Relaxed structures from a DFT study of an ordered monolayer of the aminosilane C15H35NSi (O-H* + R-SiMe2(NMe2) → O-SiMe2R* + HNMe2, R = undecyl) on α-cristobalite SiO2(101) with 4.9 single silanols per nm²; 2.45 molecules per nm², 2 per cell

They can include metastable forms, forms that only their symmetry keeps from distorting, and reference structures, such as a clean host or a free molecule. Many lattices were held, and may come from another functional. Learned potentials proposed many of the starting structures, and made any amorphous part.

A slab (26 C, 64 H, 32 O and 18 Si atoms), relaxed in rev-vdW-DF2 with the first 20 atoms held:
140
Lattice="7.4545 -6.3459 0 5.4021 6.3459 0 0 0 48" pbc="T T F"
H 10.807 -0.359 1
H 7.08 2.814 1
H 5.457 -2.989 1.474
H 1.73 0.184 1.474
O 9.588 -2.071 2.332
O 5.86 1.102 2.332
Si 10.316 -0.631 2.355
Si 6.589 2.542 2.355
Si 5.981 -2.879 2.843
Si 2.254 0.294 2.843
O 9.267 0.518 2.774
O 5.539 3.691 2.774
O 7.454 -3.53 2.898
O 3.727 -0.357 2.898
Si 8.959 -3.156 3.345
O 6.11 -1.333 3.29
Si 5.232 0.017 3.345
O 2.383 1.84 3.29
O 11.533 -0.595 3.414
O 7.806 2.577 3.414
O 5.014 -3.665 3.895
O 1.284 -0.499 3.897
Si 9.11 1.715 3.869
Si 5.376 4.883 3.868
O 8.924 -2.502 4.846
O 5.273 0.67 4.835
O 5.168 4.232 5.344
O 8.961 1.099 5.368
O 4.02 -1.086 6.337
Si 4.716 0.384 6.332
O 7.776 -4.253 6.439
Si 8.446 -2.773 6.38
O 3.625 1.52 6.736
Si 5.843 4.362 6.824
O 7.373 -1.664 6.907
Si 9.596 1.267 6.863
O 7.325 3.692 6.862
O 11.068 0.588 7.002
O 0.623 -0.422 7.219
O 4.365 -3.515 7.287
Si 7.206 -5.41 7.427
O 9.732 -2.657 7.372
Si 3.406 -2.198 7.356
O 5.944 0.478 7.397
Si 3.502 2.723 7.839
Si 7.229 -0.389 7.917
O 8.581 0.524 7.892
O 4.887 3.581 7.887
O 3.282 -1.629 8.886
O 7.391 -4.953 8.979
O 3.23 2.145 9.347
H 4.089 -1.447 9.4
O 6.96 -0.811 9.465
H 10.244 -0.536 9.486
H 2.325 1.804 9.496
H 6.098 2.224 9.535
H 4.313 4.944 9.827
H 4.687 -3.831 10.024
H 7.776 2.304 10.126
C 11.085 -0.618 10.191
Si 6.605 -5.356 10.422
C 6.757 1.973 10.378
H 6.094 -2.976 10.703
C 5.494 -3.897 10.772
H 4.192 0.168 10.768
Si 6.679 0.16 10.826
H 1.524 -0.969 11.064
H 10.686 -0.967 11.156
H 6.418 2.569 11.243
C 4.96 -0.232 11.453
H 8.718 -4.858 11.65
H 8.703 -2.15 11.604
H 4.778 -1.303 11.631
C 7.883 -5.571 11.789
H 5.034 -3.945 11.773
H 8.897 0.361 11.812
C 0.972 -0.654 11.971
C 7.983 -0.173 12.137
H 5.53 4.982 12.07
H 4.817 0.286 12.416
C 8.356 -1.614 12.509
H 8.246 3.765 12.451
H 7.39 -5.248 12.731
H 7.466 -2.167 12.869
H 3.011 2.916 12.878
H 7.643 0.371 13.044
H 2.729 -0.094 13.092
C 1.881 -0.794 13.194
H 10.27 -0.97 13.286
C 7.819 4.134 13.403
C 9.452 -1.658 13.581
H 6.98 3.45 13.644
H 9.724 2.206 13.712
C 10.044 -3.044 13.829
H 9.241 -3.751 14.114
H 1.328 -0.467 14.096
H 4.825 1.663 14.075
H 4.319 -1.618 14.227
C 3.488 -2.3 14.492
H 9.051 -1.243 14.526
C 9.452 2.637 14.695
H 4.444 4.056 14.653
H 11.497 0.766 14.809
C 3.682 3.292 14.902
C 4.359 1.93 15.045
H 8.663 1.974 15.1
H 6.051 -3.068 15.187
H 3.589 1.156 15.232
H 6.457 0.164 15.257
H 3.081 -1.923 15.451
C 5.276 -3.74 15.607
C 11.276 1.211 15.799
H 6.22 2.596 15.94
H 3.249 3.599 15.875
H 5.763 5.605 15.993
H 7.929 -4.545 16.132
C 5.425 1.85 16.139
C 6.043 0.454 16.245
H 10.52 0.548 16.262
H 7.994 -1.465 16.435
H 5.241 -0.278 16.461
C 7.147 -5.137 16.648
H 5.013 -3.316 16.595
C 0.231 -0.192 16.944
H 2.335 0.352 17.138
H 7.975 1.006 17.058
H 4.979 2.13 17.113
C 7.14 0.322 17.303
C 7.672 -1.107 17.432
H 4.875 5.586 17.515
H 6.953 -4.612 17.604
H 6.844 -1.773 17.735
C 1.553 -0.176 17.71
H 1.918 -1.196 17.912
H 9.685 -0.617 18.118
H 6.75 0.657 18.283
C 8.829 -1.241 18.421
H 9.183 -2.282 18.49
H 1.446 0.34 18.678
H 8.528 -0.92 19.431

A slab (26 C, 64 H, 32 O and 18 Si atoms), relaxed in rev-vdW-DF2 with the first 20 atoms held:
140
Lattice="9.1294 3.173 0 1.6749 9.5189 0 0 0 48" pbc="T T F"
H 7.08 2.814 1
H 3.353 5.987 1
H 7.132 6.53 1.474
H 3.405 9.703 1.474
O 2.133 4.275 2.332
O 7.535 10.621 2.332
Si 6.589 2.542 2.355
Si 2.862 5.715 2.355
O 5.539 3.691 2.774
Si 7.656 6.64 2.843
O 1.812 6.864 2.774
Si 3.929 9.813 2.843
O 9.129 5.989 2.898
O 5.402 9.162 2.898
O 2.383 1.84 3.29
Si 1.505 3.19 3.345
O 7.785 8.186 3.29
Si 6.907 9.536 3.345
O 4.078 5.75 3.414
O 9.481 12.096 3.414
Si 5.38 4.89 3.858
O 6.691 5.851 3.894
Si 1.654 8.057 3.879
O 2.959 9.026 3.897
O 6.885 10.225 4.83
O 1.525 3.791 4.857
O 5.18 4.275 5.344
O 1.502 7.431 5.378
O 5.66 8.459 6.316
Si 6.379 9.918 6.347
Si 1.051 3.494 6.381
O 0.462 1.989 6.513
O 7.367 3.761 6.807
Si 5.895 4.446 6.797
O 9.016 7.731 6.787
O 3.669 1.517 6.921
Si 2.12 7.507 6.891
O 3.621 6.893 7.002
O 6.077 6.007 7.214
O 7.671 9.952 7.338
O 2.31 3.712 7.392
Si 5.144 7.335 7.383
O 2.218 9.036 7.423
Si 8.83 4.082 7.461
Si 8.87 8.979 7.823
Si 3.568 2.807 7.917
O 4.944 3.678 7.861
O 10.28 9.798 7.867
O 5.226 7.906 8.915
O 8.719 4.602 9
H 6.117 8.116 9.264
O 8.39 8.473 9.313
O 3.332 2.439 9.481
H 6.354 2.604 9.465
H 2.909 5.631 9.484
H 9.494 11.107 9.531
H 4.627 5.353 9.85
H 8.922 7.804 9.783
C 8.909 11.864 10.07
C 3.609 5.255 10.25
Si 8.326 3.809 10.445
H 0.773 3.14 10.451
H 3.095 9.096 10.453
Si 3.184 3.513 10.776
H 6.424 5.293 11.043
H 8.557 11.392 11
H 3.529 5.923 11.124
C 1.375 3.529 11.291
C 2.447 9.507 11.253
H 6.258 10.428 11.411
H 1.058 4.558 11.541
C 7.402 5.059 11.494
H 7.948 6.004 11.615
H 1.348 0.816 11.701
H 1.697 7.551 11.844
H 5.327 3.329 11.923
C 4.32 2.936 12.149
H 1.154 2.9 12.165
H 4.226 7.683 12.212
C 2.197 8.419 12.316
C 6.086 10.94 12.376
H 7.214 4.653 12.504
H 7.307 8.538 12.565
H 5.12 10.554 12.753
C 3.485 7.94 12.994
H 8.163 10.958 12.977
H 4.007 3.445 13.082
H 10.624 11.958 13.093
C 7.201 10.553 13.349
H 2.776 5.93 13.39
H 5.252 5.894 13.617
H 3.932 8.78 13.559
H 9.491 8.886 13.637
C 7.338 9.045 13.55
H 8.349 6.558 13.794
C 3.298 6.744 13.932
H 6.46 8.668 14.107
C 8.622 8.646 14.28
H 7.031 11.044 14.327
H 1.639 3.649 14.378
C 4.626 6.212 14.473
H 0.505 1.411 14.741
C 8.653 7.168 14.665
H 6.341 4.107 14.835
H 2.627 7.022 14.768
H 3.835 4.273 15.044
H 5.181 7.037 14.958
C 0.878 3.502 15.17
H 8.744 9.267 15.188
H 2.942 1.545 15.256
H 7.883 6.983 15.439
C 4.505 5.049 15.461
C 0.856 2.032 15.59
C 5.86 4.418 15.784
H 3.409 8.924 15.836
H 1.208 4.124 16.025
H 9.285 11.835 15.953
C 2.203 1.502 16.082
H 6.529 5.184 16.222
H 5.095 2.462 16.295
H 5.9 9.074 16.34
H 9.232 5.073 16.39
H 4.017 5.398 16.393
C 3.798 9.593 16.624
C 5.794 3.208 16.716
H 2.595 2.169 16.874
C 7.157 2.551 16.938
H 1.496 6.737 17.028
C 5.138 9.066 17.137
H 8.103 10.068 17.285
H 7.842 3.276 17.418
H 3.053 9.562 17.44
H 5.054 8.032 17.509
H 5.363 3.509 17.691
C 8.775 10.794 17.777
H 5.518 9.691 17.961
C 10.149 10.158 17.992
H 1.696 7.672 18.527
H 10.079 9.23 18.58
H 8.311 11.019 18.755

A slab (8 H, 32 O and 16 Si atoms), relaxed in rev-vdW-DF2 with the first 20 atoms held:
56
Lattice="9.1294 3.173 0 1.6749 9.5189 0 0 0 48" pbc="T T F"
H 7.08 2.814 1
H 3.353 5.987 1
H 7.132 6.53 1.474
H 3.405 9.703 1.474
O 2.133 4.275 2.332
O 7.535 10.621 2.332
Si 6.589 2.542 2.355
Si 2.862 5.715 2.355
O 5.539 3.691 2.774
Si 7.656 6.64 2.843
O 1.812 6.864 2.774
Si 3.929 9.813 2.843
O 9.129 5.989 2.898
O 5.402 9.162 2.898
O 2.383 1.84 3.29
Si 1.505 3.19 3.345
O 7.785 8.186 3.29
Si 6.907 9.536 3.345
O 4.078 5.75 3.414
O 9.481 12.096 3.414
Si 5.378 4.887 3.879
O 6.689 5.849 3.895
Si 1.651 8.06 3.879
O 2.962 9.022 3.895
O 1.518 3.841 4.836
O 6.92 10.187 4.836
O 5.177 4.31 5.391
O 1.451 7.483 5.391
Si 0.821 3.608 6.28
O 9.166 5.348 6.27
O 5.439 8.521 6.269
Si 6.223 9.954 6.28
O 3.514 1.652 6.597
O 8.916 7.998 6.597
Si 5.648 4.52 6.944
Si 1.921 7.693 6.944
O 7.122 3.889 7.208
O 3.395 7.062 7.209
O 5.795 6.096 7.321
O 2.068 9.27 7.321
O 1.974 3.653 7.434
Si 8.673 4.306 7.438
Si 4.946 7.479 7.437
O 7.376 10 7.434
Si 3.288 2.753 7.785
Si 8.69 9.1 7.785
O 4.578 3.742 7.901
O 9.981 10.088 7.901
O 8.911 5.016 8.903
O 5.184 8.189 8.902
H 0.702 1.805 9.243
O 2.904 1.993 9.191
H 6.106 8.152 9.241
O 8.305 8.339 9.191
H 8.674 7.448 9.348
H 4.946 10.619 9.346

A slab (26 C, 64 H, 32 O and 18 Si atoms), relaxed in rev-vdW-DF2 with the first 20 atoms held:
140
Lattice="7.4545 -6.3459 0 5.4021 6.3459 0 0 0 48" pbc="T T F"
H 10.807 -0.359 1
H 7.08 2.814 1
H 5.457 -2.989 1.474
H 1.73 0.184 1.474
O 9.588 -2.071 2.332
O 5.86 1.102 2.332
Si 10.316 -0.631 2.355
Si 6.589 2.542 2.355
Si 5.981 -2.879 2.843
Si 2.254 0.294 2.843
O 9.267 0.518 2.774
O 5.539 3.691 2.774
O 7.454 -3.53 2.898
O 3.727 -0.357 2.898
Si 8.959 -3.156 3.345
O 6.11 -1.333 3.29
Si 5.232 0.017 3.345
O 2.383 1.84 3.29
O 11.533 -0.595 3.414
O 7.806 2.577 3.414
O 5.014 -3.662 3.896
O 1.285 -0.501 3.898
Si 9.111 1.715 3.868
Si 5.374 4.883 3.866
O 8.931 -2.498 4.845
O 5.273 0.661 4.841
O 5.146 4.235 5.34
O 8.976 1.091 5.364
O 7.847 -4.28 6.439
Si 8.486 -2.786 6.385
O 4.044 -1.088 6.368
Si 4.752 0.376 6.353
O 3.663 1.507 6.776
O 7.337 3.661 6.775
Si 5.861 4.348 6.8
O 7.392 -1.71 6.934
Si 9.622 1.248 6.854
O 11.108 0.599 6.981
O 0.655 -0.443 7.216
O 4.351 -3.537 7.304
Si 3.398 -2.215 7.335
Si 7.248 -5.425 7.421
O 9.785 -2.651 7.356
O 6.001 0.466 7.392
Si 7.266 -0.419 7.928
O 8.633 0.471 7.879
Si 3.541 2.727 7.856
O 4.936 3.572 7.897
O 3.312 -1.572 8.84
O 7.424 -4.973 8.977
O 3.266 2.198 9.379
O 7.03 -0.804 9.488
H 10.233 -0.543 9.518
H 2.379 1.816 9.534
H 6.282 2.316 9.53
H 2.944 -2.129 9.551
H 4.864 -3.695 9.831
H 4.308 4.944 9.848
H 8.004 2.14 10.014
C 11.087 -0.61 10.209
C 6.958 1.993 10.336
Si 6.607 -5.344 10.409
H 4.261 0.033 10.554
C 5.483 -3.887 10.722
Si 6.716 0.191 10.815
H 6.078 -2.977 10.899
H 1.71 -0.763 11.078
H 10.706 -0.938 11.19
H 6.771 2.632 11.217
C 4.969 -0.106 11.386
H 4.819 -4.052 11.586
H 8.806 -2.066 11.582
C 7.847 -5.539 11.811
H 8.615 -4.743 11.759
H 4.845 -1.124 11.787
C 1.065 -0.57 11.958
H 8.86 0.432 11.955
H 5.701 4.977 11.96
C 7.955 -0.163 12.185
H 4.712 0.612 12.183
H 3.17 -2.245 12.464
C 8.391 -1.601 12.497
H 7.274 -5.323 12.737
H 7.521 -2.222 12.788
H 3.271 3.192 12.79
H 7.532 0.301 13.1
C 1.906 -0.667 13.234
H 2.638 0.163 13.233
C 2.663 -1.986 13.413
H 10.154 -0.788 13.442
H 5.13 -3.251 13.61
C 9.441 -1.62 13.616
H 7.354 3.534 13.612
C 10.244 -2.912 13.759
H 9.569 -3.758 13.987
H 5.258 2.133 14.001
H 1.251 -0.496 14.109
H 4.326 -1.008 14.379
C 3.709 -1.915 14.531
C 4.638 -3.129 14.594
H 8.945 -1.384 14.577
H 4.493 4.437 14.636
H 7.189 -4.25 14.682
H 9.45 2.294 14.756
C 3.862 3.55 14.847
C 4.762 2.321 14.975
H 7.254 1.111 15.164
H 4.143 1.425 15.179
H 6.283 -2.069 15.511
H 3.204 -1.778 15.508
C 6.702 -4.184 15.674
C 5.72 -3.011 15.669
H 6.144 -5.133 15.803
H 1.786 1.018 15.769
H 3.373 3.751 15.821
H 6.421 3.375 15.878
C 6.765 1.256 16.148
C 5.827 2.459 16.064
H 9.314 0.159 16.231
H 6.172 0.338 16.33
H 8.351 -3.141 16.609
H 5.246 -2.918 16.666
C 7.781 -4.08 16.753
C 1.297 1.084 16.757
H 0.725 0.144 16.879
H 5.332 2.61 17.044
H 8.397 2.332 17.079
C 8.834 0.219 17.226
C 7.843 1.384 17.226
H 8.28 -0.73 17.354
H 7.301 -3.995 17.748
H 2.946 2.116 17.745
H 3.072 0.342 17.801
C 2.364 1.185 17.847
H 10.482 1.272 18.192
H 7.364 1.462 18.221
H 10.628 -0.501 18.252
C 9.911 0.335 18.304
H 1.908 1.188 18.851
H 9.467 0.335 19.312

A slab (8 H, 32 O and 16 Si atoms), relaxed in rev-vdW-DF2 with the first 20 atoms held:
56
Lattice="7.4545 -6.3459 0 5.4021 6.3459 0 0 0 48" pbc="T T F"
H 10.807 -0.359 1
H 7.08 2.814 1
H 5.457 -2.989 1.474
H 1.73 0.184 1.474
O 9.588 -2.071 2.332
O 5.86 1.102 2.332
Si 10.316 -0.631 2.355
Si 6.589 2.542 2.355
Si 5.981 -2.879 2.843
Si 2.254 0.294 2.843
O 9.267 0.518 2.774
O 5.539 3.691 2.774
O 7.454 -3.53 2.898
O 3.727 -0.357 2.898
Si 8.959 -3.156 3.345
O 6.11 -1.333 3.29
Si 5.232 0.017 3.345
O 2.383 1.84 3.29
O 11.533 -0.595 3.414
O 7.806 2.577 3.414
O 5.014 -3.671 3.896
O 1.287 -0.498 3.896
Si 9.105 1.714 3.879
Si 5.378 4.887 3.88
O 8.974 -2.508 4.837
O 5.247 0.664 4.837
O 8.899 1.138 5.391
O 5.175 4.312 5.392
O 7.501 -4.192 6.261
Si 8.28 -2.755 6.281
O 3.777 -1.02 6.263
Si 4.553 0.419 6.28
O 7.239 -1.546 6.603
O 3.511 1.627 6.6
Si 9.374 1.335 6.944
Si 5.647 4.509 6.947
O 10.85 0.705 7.193
O 7.124 3.88 7.2
O 4.118 -3.438 7.338
O 0.39 -0.264 7.341
Si 6.998 -5.224 7.433
O 9.433 -2.712 7.435
Si 3.273 -2.051 7.435
O 5.707 0.465 7.433
Si 7.018 -0.439 7.788
Si 3.291 2.732 7.787
O 8.311 0.547 7.9
O 4.582 3.72 7.899
O 7.225 -4.497 8.893
O 3.505 -1.328 8.896
H 8.14 -4.544 9.248
H 4.424 -1.366 9.24
O 6.635 -1.197 9.196
O 2.912 1.969 9.194
H 6.977 -2.103 9.331
H 3.251 1.061 9.326
